Relaxed point defects in BaNd2S4 (I-42d)

Each is one defect in a periodic cell, named by the atoms that it adds and removes. Nearby atoms may have rearranged, and its site needn't be the most stable one. Unless it was free, the lattice is the bulk crystal's, which may come from another functional.

P in place of one S atom (Ba8Nd16PS31, charge +1), relaxed in r2SCAN+rVV10:
56
Lattice="0 -8.8107 8.793 8.8107 0 8.793 -8.8107 0 8.793" pbc="T T T"
S -0.709 -1.491 2.728
Nd -1.092 -2.194 5.5
S 1.467 -0.646 6.03
Ba -4.415 -0.004 6.595
Ba 4.403 -0.004 6.615
S -3.621 -2.945 7.137
Nd -2.184 -5.53 7.71
Nd 2.182 -3.279 7.708
S 0.644 -5.937 8.246
S -0.638 -2.87 8.245
S -5.878 -0.683 9.348
S 2.913 -0.663 9.378
Nd 3.283 -6.62 9.905
Nd -3.288 -2.187 9.916
Nd 5.37 -2.218 9.969
S -2.929 -5.093 10.43
S -5.868 -3.676 10.447
S 2.914 -3.713 10.43
Ba -0.007 -4.405 10.971
S 0.679 -7.349 11.511
S -0.692 -1.461 11.529
Nd -2.199 -7.71 12.098
Nd -6.605 -1.104 12.09
Nd 2.189 -1.091 12.106
S 3.705 -7.335 12.626
S -3.703 -1.464 12.637
S -5.082 -7.318 12.654
S 5.071 -1.477 12.66
Ba -4.411 -4.372 13.207
Ba 4.424 -4.429 13.194
S -1.496 -5.109 13.709
S 1.5 -3.684 13.695
S 7.342 -5.119 13.788
S -7.337 -3.695 13.79
Nd 1.065 -6.573 14.206
Nd -1.057 -2.232 14.206
S -1.494 -8.115 14.828
S 1.471 -0.709 14.843
S -5.175 -5.865 15.933
S 3.635 -5.92 15.979
S -3.583 -2.896 15.999
Nd -2.358 -5.596 16.435
Nd 2.399 -3.261 16.427
P 0.555 -5.392 16.917
S -0.463 -3.461 16.92
Ba 0.022 -8.694 17.57
Ba -0.029 -0.108 17.571
S -2.938 -8.12 18.142
S 5.881 -8.144 18.17
Nd 3.389 -6.558 18.749
S -2.93 -5.094 19.21
Ba 0.006 -4.411 19.883
S 0.7 -7.332 20.34
Nd -2.206 -7.704 20.891
Nd 1.096 -6.621 23.092
S -1.474 -8.165 23.623

P in place of one S atom (Ba8Nd16PS31, charge +3), loosely relaxed in r2SCAN+rVV10:
56
Lattice="0 -8.8107 8.793 8.8107 0 8.793 -8.8107 0 8.793" pbc="T T T"
S -0.75 -1.514 2.67
Nd -1.089 -2.21 5.464
S 1.456 -0.663 6.002
S -3.643 -3.076 7.153
Nd 2.17 -3.277 7.704
Nd -1.995 -5.538 7.756
S -0.634 -2.918 8.228
S 0.717 -5.935 8.259
S -5.863 -0.621 9.335
S 2.916 -0.659 9.374
Nd 3.317 -6.586 9.912
Nd -3.272 -2.187 9.938
Nd 5.345 -2.184 9.998
S -2.93 -5.074 10.434
S 2.926 -3.701 10.419
S -5.886 -3.645 10.405
Ba 0.014 -4.388 10.996
S 0.657 -7.388 11.414
S -0.719 -1.462 11.54
Nd -2.227 -7.7 12.065
Nd -6.606 -1.119 12.067
Nd 2.182 -1.113 12.106
S -3.727 -1.429 12.638
S -5.093 -7.308 12.724
S 3.677 -7.298 12.672
S 5.062 -1.455 12.683
Ba 4.401 -4.404 13.174
Ba -4.391 -4.331 13.218
S -1.49 -5.14 13.698
S 1.507 -3.631 13.702
S 7.323 -5.122 13.796
S -7.333 -3.694 13.778
Nd 0.956 -6.662 14.056
Nd -1.036 -2.239 14.21
Nd -7.703 -6.603 14.278
S -1.495 -8.141 14.794
S 1.469 -0.664 14.864
Ba -4.374 -8.797 15.394
Ba 4.388 -8.788 15.413
S -5.112 -5.812 15.942
S -3.351 -2.844 16.03
S 2.776 -5.831 16.115
Nd -2.347 -5.641 16.419
Nd 2.463 -2.912 16.432
S -0.188 -3.753 16.847
P 0.82 -5.688 16.993
Ba 0.013 -8.791 17.567
Ba -0.077 -0.118 17.556
S -2.918 -8.102 18.13
S 5.828 -8.051 18.11
Nd 3.362 -6.572 18.896
S -2.9 -5.07 19.187
Ba 0.017 -4.42 19.905
S 0.701 -7.356 20.353
Nd -2.209 -7.695 20.895
S -1.471 -8.147 23.62

P in place of one S atom (Ba8Nd16PS31, charge +2, atomic moments summing to 0.5 μB), relaxed in r2SCAN+rVV10:
56
Lattice="0 -8.8107 8.793 8.8107 0 8.793 -8.8107 0 8.793" pbc="T T T"
S -0.727 -1.503 2.713
Nd -1.085 -2.21 5.485
S 1.462 -0.671 6.005
Ba -4.374 -0.006 6.602
S -3.654 -3.047 7.158
Nd -2.046 -5.535 7.74
Nd 2.188 -3.287 7.703
S 0.685 -5.933 8.248
S -0.637 -2.888 8.241
S -5.862 -0.654 9.332
S 2.93 -0.676 9.383
Nd 3.306 -6.605 9.906
Nd -3.27 -2.186 9.929
Nd 5.383 -2.212 9.975
S -2.925 -5.089 10.426
S 2.934 -3.716 10.428
S -5.862 -3.645 10.441
Ba 0.012 -4.387 10.985
S 0.662 -7.37 11.44
S -0.701 -1.453 11.534
Nd -2.214 -7.714 12.081
Nd -6.6 -1.115 12.073
Nd 2.184 -1.11 12.103
S 3.692 -7.326 12.64
S -3.707 -1.446 12.64
S -5.087 -7.327 12.708
S 5.069 -1.487 12.673
Ba -4.402 -4.355 13.209
Ba 4.397 -4.436 13.199
S -1.495 -5.121 13.699
S 1.494 -3.652 13.707
S 7.331 -5.118 13.788
S -7.336 -3.707 13.78
Nd 1.001 -6.625 14.105
Nd -1.066 -2.231 14.226
Nd -7.701 -6.612 14.283
S -1.484 -8.117 14.816
S 1.476 -0.681 14.855
Ba 4.385 -8.789 15.411
S -5.127 -5.851 15.94
S -3.541 -2.874 15.995
S 3.044 -5.962 16.07
Nd -2.346 -5.61 16.421
Nd 2.39 -3.054 16.446
P 0.837 -5.472 16.899
S -0.435 -3.492 16.904
Ba 0.045 -8.727 17.557
Ba -0.05 -0.12 17.569
S -2.912 -8.112 18.135
S 5.856 -8.09 18.132
Nd 3.373 -6.573 18.857
S -2.908 -5.092 19.201
Ba 0.021 -4.408 19.874
S 0.704 -7.331 20.337
Nd -2.205 -7.702 20.895
S -1.473 -8.143 23.633
